Relaxed point defects in Pd7Au5 (C2/m)

Each is one defect in a periodic cell, named by the atoms that it adds and removes. Nearby atoms may have rearranged, and its site needn't be the most stable one. Unless it was free, the lattice is the bulk crystal's, which may come from another functional.

One interstitial Ne atom (Au35NePd49, net moment 1.7 μB), relaxed in r2SCAN with the lattice free:
85
Lattice="-4.965 0 9.2881 -7.3727 -9.9822 -0.0062 -9.9301 -19.9643 18.5761" pbc="T T T"
Ne -8.264 -9.991 2.282
Au -5.759 -7.139 2.352
Au -9.827 -11.41 4.599
Au -2.473 -4.265 4.623
Pd -7.326 -9.991 4.724
Pd -7.356 -7.106 4.68
Pd -4.941 -5.686 4.656
Pd -9.042 -12.848 6.94
Pd -9.048 -9.991 6.938
Pd -4.132 -7.136 6.943
Pd -4.113 -4.288 6.93
Pd -4.102 -1.443 6.905
Au -6.571 -8.548 6.966
Au -6.569 -5.685 6.954
Pd -4.895 -0.009 9.146
Au -9.898 -14.29 9.238
Pd -12.295 -12.864 9.218
Au -9.892 -11.429 9.241
Au -9.892 -8.552 9.241
Au -7.4 -12.868 9.321
Au -7.41 -9.991 9.316
Pd -4.974 -8.576 9.274
Au -7.4 -7.114 9.321
Pd -4.951 -5.734 9.256
Au -7.394 -4.251 9.34
Pd -13.21 -19.973 11.614
Au -10.805 -18.556 11.639
Pd -13.205 -17.242 11.616
Au -10.775 -15.697 11.642
Pd -13.253 -14.664 11.615
Pd -8.336 -14.239 11.62
Au -10.724 -12.843 11.64
Pd -13.336 -12.208 11.593
Pd -8.241 -11.426 11.618
Pd -8.241 -8.555 11.618
Pd -8.336 -5.743 11.62
Au -10.592 -9.991 11.651
Pd -12.381 -21.381 13.939
Pd -12.381 -18.565 13.939
Pd -9.919 -17.141 13.946
Pd -9.906 -14.295 13.944
Au -7.454 -12.858 13.933
Pd -9.901 -11.437 13.946
Au -7.468 -9.991 13.931
Pd -9.901 -8.545 13.946
Au -7.454 -7.124 13.933
Pd -12.354 -15.737 13.957
Pd -12.321 -12.875 13.968
Pd -14.01 -24.248 16.234
Pd -14.019 -21.396 16.227
Au -11.543 -19.973 16.215
Pd -14.019 -18.55 16.227
Au -11.535 -17.14 16.232
Pd -14.01 -15.698 16.234
Pd -9.078 -15.694 16.218
Au -11.534 -14.296 16.242
Pd -9.097 -12.845 16.231
Pd -9.108 -9.991 16.228
Au -11.536 -11.433 16.254
Pd -17.26 -27.082 18.506
Au -14.863 -25.656 18.526
Au -14.885 -22.808 18.513
Au -14.884 -19.973 18.505
Au -14.885 -17.138 18.513
Pd -9.916 -14.247 18.544
Au -12.353 -21.386 18.619
Au -12.353 -18.56 18.619
Au -12.359 -15.73 18.628
Pd -9.939 -11.406 18.562
Pd -18.301 -27.738 20.881
Pd -18.218 -25.282 20.903
Au -15.74 -24.249 20.93
Pd -13.414 -22.857 20.903
Pd -18.17 -22.704 20.905
Au -15.77 -21.39 20.927
Pd -13.401 -19.973 20.892
Pd -13.414 -17.089 20.903
Au -19.757 -28.537 23.175
Pd -17.319 -24.209 23.245
Pd -14.884 -22.805 23.234
Pd -14.873 -19.973 23.231
Au -12.403 -15.716 23.199
Pd -18.972 -27.098 25.517
Au -16.5 -22.806 25.52
Pd -14.032 -18.539 25.481
